Relaxed point defects in VTe4 (P4/mcc)

Each is one defect in a periodic cell, named by the atoms that it adds and removes. Nearby atoms may have rearranged, and its site needn't be the most stable one. Unless it was free, the lattice is the bulk crystal's, which may come from another functional.

One interstitial Cu atom (CuTe64V16), relaxed in r2SCAN+rVV10 with the lattice free:
81
Lattice="0 0 -14.3682 0 -12.8278 -7.1841 -12.8278 12.8279 14.3682" pbc="T T T"
Te -0.921 -10.823 -17.945
V -0.018 -6.438 -16.143
Te -2.053 -5.535 -14.356
Te -0.908 -2.051 -14.354
Te -0.913 -8.468 -14.346
Te -4.394 -7.328 -14.346
V -0.024 -6.428 -12.562
V -0.023 -0.017 -12.562
Te -0.867 -10.764 -10.76
Te -2.099 -7.282 -10.76
Te -4.442 -5.524 -10.76
Te -7.338 -4.404 -10.76
Te -0.89 -4.366 -10.76
Te -5.544 -2.043 -10.76
Te -2.059 -0.9 -10.76
Te -4.407 0.887 -10.76
V -0.024 -6.428 -8.959
V -6.429 -0.012 -8.959
V -0.023 -0.017 -8.959
Te -0.913 -8.468 -7.175
Te -4.394 -7.328 -7.175
Te -2.053 -5.535 -7.165
Te -5.539 -4.399 -7.17
Te -7.326 -2.05 -7.168
Te -0.908 -2.051 -7.167
Te -10.812 -0.914 -7.169
Te -4.394 -0.915 -7.172
Te -8.463 0.873 -7.167
Te -2.053 0.878 -7.162
Te -5.534 2.018 -7.162
Te -7.327 4.36 -7.172
V -0.018 -6.438 -5.378
V -6.423 -0.022 -5.378
V -0.012 -0.011 -5.378
V -6.435 6.388 -5.378
Te -2.04 -7.337 -3.576
Te -4.388 -5.55 -3.576
Te -7.345 -4.428 -3.576
Te -0.903 -4.407 -3.576
Te -5.557 -2.084 -3.576
Te -8.459 -0.925 -3.576
Te -2.005 -0.926 -3.576
Te -4.348 0.832 -3.576
Te -10.82 0.868 -3.576
Te -7.338 1.97 -3.576
Cu -3.223 3.189 -3.576
Te -5.58 4.314 -3.576
Te -11.962 4.354 -3.576
Te -8.497 5.522 -3.576
Te -10.84 7.31 -3.576
V -6.423 -0.022 -1.775
V -0.012 -0.011 -1.775
V -6.435 6.388 -1.775
Te -5.539 -4.399 0.017
Te -7.326 -2.05 0.015
Te -10.812 -0.914 0.016
Te -4.394 -0.915 0.019
Te -8.463 0.873 0.014
Te -2.053 0.878 0.009
Te -11.947 2.018 0.012
Te -5.534 2.018 0.009
Te -7.327 4.36 0.019
Te -10.812 5.505 0.017
Te -8.462 7.292 0.015
Te -11.948 8.428 0.016
V -6.429 -0.012 1.806
V -6.424 6.394 1.806
Te -8.435 -0.933 3.608
Te -10.778 0.856 3.608
Te -7.313 2.024 3.608
Te -11.937 4.407 3.608
Te -5.526 4.373 3.608
Te -8.455 5.509 3.608
Te -10.816 7.303 3.608
Te -11.93 10.805 3.608
V -6.424 6.394 5.409
Te -11.947 2.018 7.203
Te -10.812 5.505 7.199
Te -8.462 7.292 7.2
Te -11.948 8.428 7.199
Te -11.937 10.781 10.792
